Relaxed structures from a DFT study of interstitial Si in YAl3N4 (Cm)

They can include metastable forms and reference structures, such as a clean host or a free molecule. Learned potentials proposed many of the starting structures, and made any amorphous part.

A periodic cell (Al27N36SiY9, charge +1, net moment 1 μB), relaxed in HSE06:
73
Lattice="0 -9.8123 0 9.1326 0 5.0285 -8.6343 -4.9061 5.0669" pbc="T T T"
N -0.41 -8.17 1.184
N 0.065 -4.904 1.332
N 0.068 -1.619 1.336
Al 1.773 -4.927 2.043
Al 1.775 -1.592 2.046
Al 1.2 -8.169 2.082
Al -1.38 -4.901 2.488
Al -1.379 -1.625 2.49
Al -1.527 -8.17 2.64
N -1.242 -3.263 3.449
N -1.315 -9.845 3.542
N -1.312 -6.494 3.539
N 4.895 -4.907 3.46
N 4.894 -1.625 3.463
N 5.165 -8.174 3.827
N 1.297 -11.395 3.9
N -4.715 -9.837 3.945
N 1.055 -8.166 3.905
N -4.715 -6.492 3.945
N 1.296 -4.934 3.897
N -4.687 -3.258 3.864
Al -5.636 -11.459 4.25
Al -5.633 -4.871 4.254
Al -5.54 -8.165 4.442
Al 0.412 -3.26 4.387
Al 0.32 -9.817 4.495
Al 0.322 -6.515 4.493
Al 6.44 -4.8 4.603
Al 6.44 -1.726 4.605
Y 3.197 -8.166 4.745
Al 6.66 -8.169 4.935
Y 3.266 -4.925 4.936
Y 3.266 -1.597 4.939
Y -2.73 -13.074 5.118
Y -2.818 -9.865 5.138
Y -8.547 -8.168 5.068
Y -2.814 -6.475 5.134
N -6.319 -14.497 6.198
N -6.322 -11.641 6.193
N 3.369 -9.726 6.228
N 3.369 -6.607 6.226
N 3.433 -3.262 6.241
N -2.268 -11.466 6.413
N -2.518 -8.169 6.375
N -2.274 -4.874 6.412
N 0.257 -3.262 6.383
N 0.185 -9.75 6.468
N -5.822 -8.166 6.529
N 0.185 -6.583 6.468
N 6.025 -4.9 6.522
N 6.024 -1.621 6.523
Si -5.167 -13.061 6.584
N 5.963 -8.166 6.738
Al -0.55 -11.428 7.055
Al 5 -9.786 7.117
Al -0.808 -8.168 7.114
Al 4.999 -6.546 7.117
Al -0.553 -4.907 7.053
Al 5.081 -3.261 7.075
Al 1.938 -3.264 7.309
Al 1.92 -9.739 7.364
Al 1.921 -6.597 7.365
Al -3.932 -8.171 7.554
Al -3.056 -14.653 8.028
Al -3.056 -11.505 8.027
N 1.921 -11.433 8.244
N 1.925 -4.905 8.248
N 2.016 -8.168 8.435
N -1.374 -11.371 9.027
N -1.313 -8.168 9.032
N -1.373 -4.968 9.026
Y 0.601 -11.396 10.03
Y 0.601 -4.941 10.029

A periodic cell (Al27N36SiY9), relaxed in HSE06:
73
Lattice="0 -9.8123 0 9.1326 0 5.0285 -8.6343 -4.9061 5.0669" pbc="T T T"
N -0.134 -8.194 1.347
N -0.09 -4.822 1.349
N -0.036 -1.693 1.383
Al 1.635 -4.767 2.031
Al 1.714 -1.649 2.062
Al 1.466 -8.487 2.236
Al -1.462 -4.898 2.544
Al -1.455 -8.201 2.617
Al -1.443 -1.677 2.564
N 4.899 -4.958 3.44
N -1.309 -6.534 3.531
N 4.857 -1.69 3.531
N -1.381 -9.861 3.579
N -1.372 -3.302 3.577
N 5.085 -8.21 3.658
N -4.784 -13.045 3.914
N -4.675 -9.777 3.858
N -4.698 -6.499 3.948
N 1.233 -4.944 3.894
N 1.201 -1.651 3.946
N 1.05 -8.287 4.031
N 7.25 -6.53 4.03
N 7.21 -0.087 3.991
Al -5.661 -11.349 4.153
Al -5.535 -8.161 4.44
Al -5.66 -4.897 4.427
Al 0.322 -6.579 4.482
Al 0.32 -3.306 4.471
Al 0.248 -9.879 4.572
Al 6.429 -4.857 4.641
Al 6.404 -1.772 4.661
Y 3.192 -8.153 4.764
Al 6.541 -8.186 4.816
Y 3.231 -4.939 4.892
Y 3.186 -1.627 4.967
Y -8.505 -11.417 5.129
Y -2.802 -6.517 5.111
Y -8.558 -4.957 5.096
Y -2.876 -13.047 5.237
Y -2.869 -9.944 5.199
N -6.34 -11.044 5.907
N 3.388 -9.74 6.222
N 3.349 -6.59 6.235
N 3.409 -3.307 6.25
N -6.315 -4.939 6.265
N -2.009 -11.493 6.4
N -2.553 -8.203 6.381
N -2.341 -4.911 6.423
N 0.3 -3.368 6.439
N 0.207 -9.738 6.525
N 0.155 -6.601 6.491
N 6.017 -8.162 6.648
N -5.858 -8.138 6.572
N 5.974 -4.913 6.556
N 5.99 -1.659 6.561
Si -5.254 -11.976 6.837
Al -0.36 -11.471 7.14
Al 5.042 -9.778 7.086
Al -0.837 -8.2 7.122
Al 4.992 -6.545 7.122
Al -0.605 -4.938 7.07
Al 5.028 -3.29 7.133
Al 1.928 -9.711 7.36
Al 1.909 -6.586 7.399
Al 1.959 -3.348 7.372
Al -3.966 -8.189 7.566
Al -2.974 -11.516 7.922
Al -3.115 -4.945 8.034
N 1.816 -11.443 8.2
N 2.03 -8.167 8.44
N 1.921 -4.948 8.355
N -1.366 -8.206 9.037
Y 0.541 -8.159 10.054

A periodic cell (Al27N36SiY9, charge -1, net moment 1 μB), relaxed in HSE06:
73
Lattice="0 -9.8123 0 9.1326 0 5.0285 -8.6343 -4.9061 5.0669" pbc="T T T"
N -0.106 -8.221 1.335
N -0.121 -4.833 1.361
N -0.077 -1.734 1.402
Si 3.366 -6.964 1.853
Al 1.629 -4.801 2.03
Al 1.687 -1.689 2.065
Al 1.551 -8.507 2.177
Al -1.428 -8.216 2.607
Al -1.47 -4.896 2.573
Al -1.474 -1.696 2.58
N -1.307 -6.554 3.53
N 4.995 -4.826 3.536
N 4.873 -1.655 3.541
N -1.388 -9.87 3.58
N -1.415 -3.303 3.62
N 5.102 -8.183 3.656
N -4.806 -13.066 3.903
N -4.674 -9.796 3.85
N -4.693 -6.519 3.931
N 1.192 -4.931 3.899
N 1.057 -8.303 3.991
N 7.252 -6.501 4.032
N 1.194 -1.665 3.953
N 7.222 -0.069 3.987
Al -5.677 -11.369 4.173
Al -5.528 -8.18 4.429
Al -5.673 -4.927 4.42
Al 0.33 -6.592 4.465
Al 0.292 -3.308 4.49
Al 0.252 -9.882 4.558
Y 3.196 -8.155 4.727
Al 6.481 -4.814 4.68
Al 6.427 -1.754 4.663
Al 6.555 -8.161 4.801
Y 3.231 -4.967 4.828
Y -8.543 -8.179 5.038
Y 3.189 -1.644 4.963
Y -8.504 -11.429 5.13
Y -2.801 -6.501 5.103
Y -8.549 -4.996 5.106
Y -2.874 -9.93 5.211
Y -2.938 -13.028 5.292
N -6.396 -11.027 5.869
N 3.39 -9.747 6.204
N 3.361 -6.596 6.211
N -6.359 -5.05 6.217
N 3.398 -3.342 6.225
N -2.029 -11.467 6.425
N -2.541 -8.179 6.382
N -2.337 -4.906 6.425
N 0.206 -9.732 6.516
N 0.163 -6.6 6.474
N 0.281 -3.359 6.451
N -5.859 -8.158 6.591
N 6.032 -8.17 6.64
N 5.985 -4.914 6.585
N 5.974 -1.668 6.559
Al 5.04 -9.785 7.077
Al -0.82 -8.187 7.125
Al 5 -6.553 7.107
Al -0.598 -4.937 7.074
Al 5.008 -3.309 7.13
Al -0.379 -11.461 7.159
Al 1.932 -9.721 7.344
Al 1.919 -6.59 7.375
Al 1.953 -3.356 7.358
Al -3.934 -8.157 7.592
Al -3.043 -11.427 7.937
Al -3.101 -4.917 8.043
N 1.809 -11.447 8.179
N 1.91 -4.96 8.337
N 2.045 -8.171 8.417
N -1.302 -8.161 9.044

A periodic cell (Al27N36SiY9, charge -2), relaxed in HSE06:
73
Lattice="0 -9.8123 0 9.1326 0 5.0285 -8.6343 -4.9061 5.0669" pbc="T T T"
Y 0.203 -6.542 0.155
N -0.086 -8.288 1.376
N -0.09 -4.797 1.375
N 0.06 -1.637 1.411
N 2.75 -3.185 1.553
N 2.751 -0.083 1.554
Si 2.663 -6.538 1.718
Al 1.544 -8.486 2.238
Al 1.541 -4.594 2.238
Al 1.767 -1.634 2.159
Al -1.434 -11.452 2.532
Al -1.481 -8.217 2.541
Al -1.483 -4.873 2.541
N -1.386 -9.84 3.549
N 4.909 -8.184 3.474
N -1.305 -6.545 3.472
N 4.909 -4.908 3.474
N 4.696 -1.639 3.477
N -1.386 -3.25 3.551
N -4.723 -9.736 3.821
N -4.727 -3.347 3.818
N -4.672 -6.541 3.94
N 1.156 -11.447 4.037
N 7.223 -3.232 3.977
N 7.223 -0.041 3.976
N 1.056 -8.27 4.079
N 7.327 -6.544 4.055
N 1.056 -4.814 4.078
Al -5.478 -11.448 4.335
Al -5.559 -8.161 4.44
Al -5.559 -4.924 4.438
Al 0.287 -6.542 4.512
Al 6.3 -1.636 4.505
Al 0.224 -9.852 4.634
Al 6.428 -8.189 4.574
Al 6.428 -4.898 4.573
Al 0.224 -3.233 4.634
Y 3.162 -8.13 4.814
Y 3.163 -4.962 4.814
Y 3.135 -11.449 5.038
Y -2.772 -6.545 5.073
Y -2.907 -12.991 5.181
Y -2.904 -9.909 5.183
N -4.431 -11.448 6.022
N 3.348 -9.724 6.242
N 3.347 -3.365 6.236
N 3.289 -6.546 6.264
N -2 -11.451 6.397
N -2.586 -8.183 6.405
N -2.587 -4.905 6.403
N 5.98 -8.159 6.526
N 0.045 -6.543 6.539
N 5.977 -4.927 6.524
N 5.965 -1.637 6.493
N 0.211 -9.734 6.619
N 0.212 -3.354 6.619
Al 5.015 -9.763 7.063
Al 4.979 -6.544 7.083
Al 5.013 -3.324 7.06
Al -0.873 -8.19 7.161
Al -0.874 -4.896 7.16
Al -0.482 -11.45 7.288
Al 1.844 -6.547 7.431
Al 1.951 -9.743 7.463
Al 1.951 -3.351 7.461
Al -3.384 -11.452 7.614
Al -4.017 -8.186 7.569
Al -4.017 -4.904 7.568
N 1.952 -11.455 8.34
N 1.986 -8.134 8.478
N 1.986 -4.961 8.477
Y 0.493 -8.131 10.084
Y 0.493 -4.954 10.084

A periodic cell (Al27N36SiY9), relaxed in HSE06:
73
Lattice="0 -9.8123 0 9.1326 0 5.0285 -8.6343 -4.9061 5.0669" pbc="T T T"
N -0.134 -8.241 1.304
N -0.087 -4.857 1.358
N -0.057 -1.744 1.388
Si 3.32 -6.993 1.902
Al 1.644 -4.772 2.042
Al 1.702 -1.698 2.055
Al 1.476 -8.586 2.159
Al -1.439 -8.21 2.595
Al -1.449 -4.903 2.563
Al -1.456 -1.694 2.56
N -1.297 -6.559 3.524
N 4.872 -1.656 3.538
N -1.347 -9.867 3.559
N 4.985 -4.826 3.552
N -1.385 -3.301 3.603
N 5.103 -8.193 3.685
N -4.785 -13.059 3.923
N -4.665 -9.794 3.864
N -4.692 -6.511 3.935
N 1.21 -4.925 3.903
N 1.212 -1.661 3.941
N 1.102 -8.292 3.969
N 7.257 -6.502 4.03
N 7.218 -0.073 3.977
Al -5.659 -11.371 4.152
Al -5.527 -8.169 4.424
Al -5.673 -4.919 4.412
Al 0.281 -9.882 4.545
Al 0.339 -6.583 4.459
Al 0.312 -3.298 4.481
Al 6.481 -4.799 4.69
Al 6.423 -1.755 4.659
Y 3.216 -8.169 4.776
Al 6.569 -8.182 4.816
Y 3.234 -4.953 4.861
Y -8.547 -8.193 5.032
Y 3.199 -1.641 4.963
Y -8.495 -11.442 5.118
Y -2.796 -6.499 5.103
Y -8.561 -5.023 5.07
Y -2.904 -13.052 5.237
Y -2.836 -9.883 5.163
N -6.327 -11.043 5.909
N 3.377 -9.755 6.226
N 3.367 -6.591 6.225
N -6.356 -5.044 6.214
N 3.39 -3.326 6.248
N -2.181 -11.456 6.444
N -2.543 -8.17 6.387
N -2.344 -4.901 6.423
N 0.17 -9.754 6.502
N 0.167 -6.597 6.464
N 0.241 -3.323 6.451
N -5.852 -8.16 6.578
N 6.025 -8.171 6.647
N 5.995 -4.907 6.589
N 5.978 -1.663 6.561
Al -0.483 -11.457 7.14
Al 5.036 -9.786 7.081
Al -0.826 -8.178 7.124
Al 5.005 -6.546 7.115
Al -0.606 -4.935 7.066
Al 5.011 -3.302 7.132
Al 1.906 -9.734 7.349
Al 1.919 -6.587 7.378
Al 1.927 -3.331 7.358
Al -3.935 -8.158 7.592
Al -3.058 -11.428 8.025
Al -3.107 -4.918 8.04
N 1.834 -11.439 8.209
N 1.909 -4.945 8.325
N 2.038 -8.174 8.413
N -1.305 -8.161 9.042

A periodic cell (Al27N36SiY9, charge -2), relaxed in HSE06:
73
Lattice="0 -9.8123 0 9.1326 0 5.0285 -8.6343 -4.9061 5.0669" pbc="T T T"
N 0.213 -4.87 1.387
N 0.216 -1.563 1.381
N 0.058 -8.088 1.469
N 2.784 -3.188 2.382
Al 1.727 -1.581 2.444
N 2.703 -9.664 2.483
Al 1.578 -7.96 2.509
Al -1.317 -4.886 2.511
Al 1.723 -4.814 2.47
Al -1.313 -1.617 2.483
Al -1.406 -8.145 2.567
Al 4.667 -6.543 2.642
N 2.752 -6.426 2.631
Al 4.689 -3.237 2.66
Al -5.418 -8.321 3.309
N -1.362 -9.813 3.505
N 4.995 -4.878 3.54
N -4.497 -3.381 3.482
N -1.305 -3.23 3.454
N 5.006 -1.562 3.528
N 5.036 -8.137 3.608
N -4.611 -6.696 3.561
N -1.422 -6.49 3.56
N -4.593 -9.954 3.696
Al -5.48 -5.012 3.732
Al -5.432 -11.649 3.786
N 1.07 -11.385 4.213
N 0.993 -4.853 4.227
N 0.961 -8.117 4.263
Al 6.561 -4.906 4.488
Al 6.594 -1.591 4.48
Al 0.197 -9.781 4.615
Al 6.604 -8.174 4.556
Al 0.223 -3.211 4.612
Al 0.15 -6.48 4.662
Y 3.175 -8.205 4.756
Y 3.179 -4.964 4.792
Y 3.234 -1.587 4.82
Y -8.218 -14.611 5.116
Y -2.846 -13.119 5.123
Y -8.323 -11.439 5.095
Y -2.872 -9.802 5.104
Y -8.382 -8.126 5.077
Y -3.014 -6.46 5.135
Si -5.434 -13.877 5.892
N 3.405 -3.258 6.112
N 3.397 -6.609 6.179
N 3.408 -9.758 6.289
N -2.61 -11.436 6.427
N -2.63 -8.13 6.403
N 6.174 -4.944 6.388
N 6.175 -1.662 6.381
N 0.027 -13.029 6.541
N 6.123 -8.223 6.47
N -2.379 -4.902 6.466
N -0.044 -9.816 6.552
N 0.013 -6.568 6.576
Al 5.191 -6.563 6.828
Al 5.196 -3.314 6.775
Al 5.221 -9.912 6.88
Al -0.896 -11.455 7.188
Al -0.907 -8.157 7.165
Al 1.79 -6.595 7.211
Al -0.729 -4.891 7.224
Al 1.832 -3.295 7.188
Al 1.75 -9.877 7.251
Al -3.759 -14.619 7.701
N 1.923 -4.955 8.078
N 1.981 -11.5 8.203
N 1.923 -8.242 8.222
N -1.153 -11.437 9.089
N -1.193 -8.159 9.063
N -1.103 -4.875 9.115

A periodic cell (Al27N36SiY9, charge +4), relaxed in DD-RSH-CAM:
73
Lattice="0 -9.8123 0 9.1326 0 5.0285 -8.6343 -4.9061 5.0669" pbc="T T T"
Y -1.804 -9.812 1.129
N 0.173 -4.899 1.218
N 0.418 -1.356 1.25
N 0.438 -8.433 1.256
Al 1.862 -4.896 2.018
Al 2.312 -8.072 2.157
Al 2.351 -1.721 2.177
Al -1.216 -4.896 2.415
Al -0.239 -8.141 2.957
Al -0.23 -1.652 2.956
N 4.431 -1.644 3.146
N 4.449 -8.144 3.155
N -0.954 -6.521 3.436
N 4.733 -4.898 3.363
N -0.948 -3.271 3.436
N -0.894 -9.803 3.49
N -4.698 -9.801 3.864
N 7.039 -9.803 3.922
N -4.571 -6.571 3.911
N -4.568 -3.218 3.913
N 1.341 -8.121 3.962
N 1.438 -4.899 3.971
N 1.347 -1.673 3.962
Al 6.109 -8.12 4.18
Al 6.103 -1.672 4.175
Al -5.337 -4.895 4.264
Al 6.323 -4.896 4.385
Al -5.556 -11.423 4.455
Al -5.558 -8.18 4.455
Al 0.534 -6.384 4.655
Al 0.538 -3.411 4.655
Y -2.67 -9.803 4.839
Al 0.654 -9.803 4.8
Y -2.601 -6.551 4.927
Y -2.597 -3.245 4.927
Y 3.296 -8.091 5.109
Y 9.029 -6.67 5.061
Y 3.331 -4.893 5.064
Y 9.029 -3.125 5.062
Y 3.299 -1.71 5.119
Si -7.495 -4.901 5.594
N -2.551 -11.402 6.243
N -2.552 -8.206 6.243
N 5.596 -8.245 6.169
N 5.59 -1.547 6.166
N 2.947 -9.803 6.282
N -5.827 -4.898 6.346
N -2.535 -4.898 6.279
N -5.767 -11.365 6.446
N -5.765 -8.242 6.444
N 3.223 -6.461 6.482
N 6.026 -4.896 6.482
N 3.221 -3.337 6.492
N 0.049 -9.802 6.604
N 0.097 -6.5 6.583
N 0.096 -3.293 6.583
Al 4.627 -9.796 7.044
Al -0.915 -11.432 7.119
Al -0.915 -8.173 7.119
Al 5.012 -6.551 7.07
Al 5.012 -3.243 7.07
Al -0.895 -4.897 7.184
Al -4.023 -11.338 7.346
Al -4.022 -8.274 7.345
Al -4.002 -4.889 7.334
Al 1.788 -13.072 7.63
Al 1.715 -9.802 7.622
Al 1.792 -6.533 7.624
N 1.909 -11.444 8.578
N 1.907 -8.159 8.577
N -1.507 -11.472 8.945
N -1.51 -8.129 8.944
N 1.914 -4.896 8.891

A periodic cell (Al27N36SiY9, charge +3, net moment 1 μB), relaxed in DD-RSH-CAM:
73
Lattice="0 -9.8123 0 9.1326 0 5.0285 -8.6343 -4.9061 5.0669" pbc="T T T"
Y -1.686 -9.803 1.119
N 0.169 -4.898 1.221
N 0.544 -8.425 1.277
N 0.541 -1.366 1.277
Al 1.872 -4.896 2.013
Al 2.349 -8.065 2.155
Al 2.355 -1.726 2.158
Al -1.22 -4.899 2.424
Al -0.24 -8.132 2.937
Al -0.239 -1.663 2.937
N 4.438 -8.146 3.149
N 4.433 -1.648 3.148
N -0.944 -6.513 3.445
N 4.734 -4.898 3.363
N -0.942 -3.284 3.442
N -0.885 -9.804 3.477
N -4.71 -9.8 3.841
N 7.018 -9.802 3.919
N -4.566 -6.579 3.894
N -4.563 -3.21 3.895
N 1.328 -8.112 3.966
N 1.442 -4.897 3.971
N 1.328 -1.682 3.966
Al 6.102 -8.119 4.229
Al 6.1 -1.671 4.229
Al -5.309 -4.894 4.256
Al 6.316 -4.895 4.386
Al -5.563 -11.418 4.452
Al -5.565 -8.184 4.451
Al 0.541 -6.385 4.665
Al 0.543 -3.409 4.664
Y -2.675 -9.802 4.815
Al 0.657 -9.802 4.808
Y -2.597 -6.549 4.923
Y -2.594 -3.245 4.922
Y 3.285 -8.088 5.115
Y 9.003 -6.694 5.089
Y 3.331 -4.895 5.063
Y 9.003 -3.099 5.091
Y 3.284 -1.712 5.116
Si -7.43 -4.897 5.607
N 5.494 -11.348 6.136
N 5.494 -8.257 6.136
N -2.555 -11.395 6.231
N -2.556 -8.212 6.232
N 2.902 -9.805 6.276
N -5.757 -4.895 6.322
N -2.534 -4.897 6.271
N -5.745 -11.351 6.443
N -5.745 -8.253 6.441
N 3.195 -6.454 6.485
N 6.016 -4.897 6.483
N 3.196 -3.343 6.49
N 0.035 -9.801 6.615
N 0.088 -6.497 6.595
N 0.087 -3.295 6.595
Al 4.637 -9.801 7.004
Al 4.995 -6.577 7.05
Al -0.924 -11.428 7.12
Al -0.924 -8.175 7.12
Al 4.997 -3.216 7.051
Al -0.909 -4.896 7.196
Al -3.997 -4.896 7.334
Al -4.014 -11.337 7.35
Al -4.015 -8.272 7.351
Al 1.779 -13.076 7.638
Al 1.699 -9.804 7.633
Al 1.779 -6.532 7.637
N 1.891 -11.451 8.593
N 1.889 -8.157 8.592
N -1.523 -11.465 8.939
N -1.524 -8.136 8.939
N 1.936 -4.898 8.896

A periodic cell (Al27N36SiY9, charge +2), relaxed in DD-RSH-CAM:
73
Lattice="0 -9.8123 0 9.1326 0 5.0285 -8.6343 -4.9061 5.0669" pbc="T T T"
N -0.344 -8.17 1.208
N 0.098 -4.915 1.337
N 0.098 -1.609 1.34
Al 1.267 -8.17 2.045
Al 1.792 -4.91 2.059
Al 1.792 -1.613 2.06
Al -1.348 -11.423 2.494
Al -1.347 -4.906 2.491
Al -1.513 -8.165 2.596
N -1.21 -3.259 3.429
N -1.289 -9.821 3.531
N -1.287 -6.508 3.528
N 4.866 -4.896 3.482
N 4.866 -1.634 3.486
N 5.054 -8.171 3.736
N -4.71 -9.826 3.945
N 1.168 -8.167 3.869
N -4.709 -6.505 3.945
N 1.321 -4.932 3.908
N 1.322 -1.59 3.909
N 7.202 -6.483 3.979
N 7.202 -0.049 3.978
N -4.754 -13.07 4.101
Al -5.691 -11.38 4.223
Al -5.689 -4.951 4.229
Al -5.545 -8.166 4.438
Al 0.435 -3.262 4.372
Al 0.352 -9.805 4.466
Al 0.353 -6.53 4.465
Al 6.414 -4.798 4.603
Al 6.413 -1.733 4.606
Y 3.207 -8.167 4.843
Al 6.552 -8.17 4.857
Y 3.264 -4.898 4.988
Y 3.262 -1.624 4.99
Y -2.801 -9.849 5.12
Y -8.55 -8.168 5.083
Y -2.798 -6.49 5.116
Y -2.591 -13.076 5.153
Si -5.118 -13.065 6.133
N -6.275 -14.474 6.188
N -6.279 -11.668 6.187
N 3.371 -9.751 6.265
N 3.372 -6.582 6.262
N -2.255 -11.43 6.413
N -2.526 -8.169 6.379
N -2.264 -4.911 6.414
N 0.241 -3.265 6.381
N 3.452 -3.262 6.358
N 0.188 -9.74 6.452
N -5.819 -8.167 6.518
N 0.188 -6.595 6.452
N 6.028 -4.891 6.56
N 6.028 -1.631 6.561
N 5.959 -8.167 6.693
Al -0.551 -11.412 7.05
Al 5.007 -9.788 7.128
Al -0.821 -8.168 7.115
Al 5.007 -6.544 7.128
Al -0.557 -4.927 7.05
Al 5.11 -3.261 7.128
Al 1.903 -3.261 7.339
Al 1.897 -9.726 7.368
Al 1.899 -6.604 7.368
Al -3.939 -8.169 7.554
Al -3.097 -11.484 7.997
Al -3.097 -4.859 8.002
N 1.875 -11.415 8.258
N 1.879 -4.916 8.261
N 2.004 -8.165 8.444
N -1.32 -8.171 9.045
Y 0.544 -11.403 10.039
Y 0.544 -4.934 10.037

A periodic cell (Al27N36SiY9, charge +1, net moment 1 μB), relaxed in DD-RSH-CAM:
73
Lattice="0 -9.8123 0 9.1326 0 5.0285 -8.6343 -4.9061 5.0669" pbc="T T T"
N -0.409 -8.17 1.187
N 0.061 -4.902 1.33
N 0.064 -1.621 1.334
Al 1.762 -4.927 2.043
Al 1.764 -1.591 2.045
Al 1.193 -8.169 2.085
Al -1.377 -4.898 2.49
Al -1.377 -1.627 2.491
Al -1.53 -8.17 2.631
N -1.311 -9.843 3.539
N -1.308 -6.496 3.536
N 4.904 -4.905 3.469
N -1.242 -3.263 3.457
N 4.904 -1.626 3.472
N 5.17 -8.174 3.821
N 1.296 -11.394 3.899
N -4.714 -9.837 3.945
N 1.059 -8.166 3.905
N -4.713 -6.492 3.945
N 1.294 -4.935 3.896
N -4.69 -3.258 3.861
Al -5.638 -11.458 4.244
Al -5.635 -4.871 4.248
Al -5.543 -8.165 4.436
Al 0.411 -3.26 4.387
Al 0.321 -9.814 4.491
Al 0.323 -6.518 4.489
Al 6.443 -4.796 4.606
Al 6.442 -1.729 4.608
Y 3.206 -8.166 4.751
Al 6.653 -8.168 4.933
Y 3.267 -4.925 4.935
Y 3.267 -1.597 4.937
Y -2.735 -13.075 5.127
Y -2.813 -9.866 5.138
Y -8.543 -8.169 5.065
Y -2.81 -6.474 5.133
N -6.33 -14.49 6.194
N -6.333 -11.649 6.189
N 3.37 -9.73 6.23
N 3.37 -6.603 6.229
N 3.428 -3.262 6.239
N -2.269 -11.464 6.418
N -2.516 -8.169 6.374
N -2.274 -4.876 6.417
N 0.257 -3.262 6.386
N 0.186 -9.751 6.467
N -5.827 -8.166 6.532
N 0.186 -6.582 6.466
N 6.026 -4.897 6.526
N 6.025 -1.624 6.526
Si -5.185 -13.062 6.575
N 5.962 -8.166 6.736
Al -0.552 -11.427 7.048
Al -0.555 -4.908 7.046
Al 4.999 -9.786 7.118
Al -0.808 -8.167 7.114
Al 4.998 -6.546 7.118
Al 5.074 -3.261 7.073
Al 1.937 -3.264 7.309
Al 1.921 -9.743 7.363
Al 1.922 -6.595 7.363
Al -3.919 -8.171 7.561
Al -3.044 -14.656 8.034
Al -3.045 -11.502 8.034
N 1.923 -11.433 8.244
N 1.927 -4.905 8.248
N 2.019 -8.168 8.43
N -1.375 -11.369 9.029
N -1.31 -8.168 9.034
N -1.373 -4.97 9.028
Y 0.601 -11.398 10.031
Y 0.601 -4.938 10.031

A periodic cell (Al27N36SiY9), relaxed in DD-RSH-CAM:
73
Lattice="0 -9.8123 0 9.1326 0 5.0285 -8.6343 -4.9061 5.0669" pbc="T T T"
N -0.092 -4.827 1.348
N -0.132 -8.198 1.35
N -0.043 -1.7 1.378
Al 1.63 -4.766 2.028
Al 1.704 -1.654 2.058
Al 1.464 -8.497 2.236
Al -1.459 -4.895 2.545
Al -1.455 -8.2 2.612
Al -1.442 -1.678 2.562
N -1.309 -6.535 3.531
N 4.903 -4.953 3.454
N 4.867 -1.685 3.536
N -1.376 -9.861 3.578
N -1.368 -3.3 3.58
N 5.083 -8.21 3.661
N -4.781 -13.047 3.914
N -4.673 -9.776 3.856
N -4.698 -6.5 3.948
N 1.233 -4.946 3.891
N 1.204 -1.652 3.944
N 1.057 -8.293 4.03
N 7.242 -6.529 4.038
N 7.208 -0.087 3.997
Al -5.659 -11.347 4.15
Al -5.537 -8.162 4.428
Al -5.664 -4.899 4.425
Al 0.321 -6.584 4.475
Al 0.321 -3.306 4.467
Al 0.252 -9.879 4.568
Al 6.429 -4.855 4.646
Al 6.407 -1.774 4.665
Y 3.194 -8.154 4.772
Al 6.532 -8.185 4.817
Y 3.227 -4.935 4.899
Y 3.19 -1.627 4.964
Y -8.508 -11.421 5.133
Y -2.801 -6.519 5.111
Y -8.558 -4.961 5.099
Y -2.874 -13.048 5.242
Y -2.862 -9.938 5.195
N -6.336 -11.034 5.897
N 3.386 -9.743 6.221
N 3.352 -6.587 6.236
N -6.331 -4.948 6.258
N 3.406 -3.303 6.25
N -2.022 -11.489 6.408
N -2.549 -8.203 6.382
N -2.336 -4.913 6.426
N 0.298 -3.361 6.439
N 0.207 -9.744 6.523
N 0.157 -6.601 6.489
N 6.016 -8.164 6.648
N -5.868 -8.138 6.576
N 5.974 -4.91 6.561
N 5.989 -1.66 6.563
Si -5.261 -11.974 6.815
Al -0.373 -11.47 7.127
Al 5.037 -9.777 7.086
Al -0.836 -8.202 7.122
Al 4.991 -6.543 7.123
Al -0.601 -4.938 7.061
Al 5.022 -3.289 7.132
Al 1.925 -9.714 7.358
Al 1.912 -6.583 7.397
Al 1.956 -3.34 7.372
Al -3.946 -8.187 7.578
Al -2.976 -11.513 7.933
Al -3.095 -4.942 8.042
N 1.823 -11.439 8.206
N 2.028 -8.165 8.435
N 1.921 -4.944 8.352
N -1.362 -8.207 9.041
Y 0.546 -8.166 10.055

A periodic cell (Al27N36SiY9, charge -1, net moment 1 μB), relaxed in DD-RSH-CAM:
73
Lattice="0 -9.8123 0 9.1326 0 5.0285 -8.6343 -4.9061 5.0669" pbc="T T T"
N -0.106 -8.223 1.339
N -0.121 -4.836 1.361
N -0.083 -1.738 1.395
N 2.763 -3.25 1.526
Al 1.626 -4.796 2.028
Al 1.678 -1.692 2.06
Al 1.546 -8.517 2.179
Al -1.43 -8.215 2.603
Al -1.467 -4.893 2.571
Al -1.472 -1.696 2.578
N -1.308 -6.554 3.53
N 4.997 -4.829 3.545
N 4.884 -1.653 3.546
N -1.384 -9.869 3.58
N -1.409 -3.301 3.621
N 5.101 -8.188 3.66
N -4.671 -9.794 3.848
N -4.802 -13.066 3.905
N -4.693 -6.519 3.932
N 1.191 -4.933 3.899
N 1.061 -8.308 3.992
N 7.246 -6.503 4.038
N 1.195 -1.666 3.951
N 7.222 -0.071 3.992
Al -5.675 -11.365 4.174
Al -5.53 -8.179 4.415
Al -5.677 -4.927 4.419
Al 0.327 -6.596 4.458
Al 0.295 -3.308 4.485
Al 0.254 -9.882 4.554
Y 3.198 -8.158 4.734
Al 6.48 -4.815 4.681
Al 6.43 -1.757 4.668
Al 6.549 -8.161 4.801
Y 3.228 -4.959 4.832
Y -8.542 -8.185 5.039
Y 3.192 -1.643 4.958
Y -8.505 -11.431 5.135
Y -2.8 -6.507 5.104
Y -8.55 -4.996 5.108
Y -2.869 -9.925 5.206
Y -2.934 -13.03 5.293
N -6.392 -11.011 5.863
N 3.388 -9.75 6.203
N 3.363 -6.591 6.211
N -6.371 -5.056 6.212
N 3.395 -3.336 6.226
N -2.042 -11.466 6.431
N -2.536 -8.181 6.384
N -2.333 -4.909 6.426
N 0.205 -9.74 6.516
N 0.166 -6.6 6.474
N 0.28 -3.353 6.451
N 6.031 -8.171 6.639
N 5.985 -4.91 6.588
N 5.974 -1.668 6.562
Si -5.281 -11.868 6.908
Al -0.394 -11.461 7.149
Al 5.035 -9.783 7.077
Al -0.818 -8.19 7.125
Al 4.998 -6.549 7.108
Al -0.595 -4.937 7.064
Al 5.002 -3.307 7.131
Al 1.93 -9.725 7.343
Al 1.923 -6.586 7.374
Al 1.952 -3.348 7.359
Al -3.909 -8.157 7.606
Al -3.046 -11.431 7.945
Al -3.081 -4.917 8.049
N 1.817 -11.444 8.185
N 1.911 -4.955 8.336
N 2.042 -8.17 8.412
N -1.301 -8.164 9.047
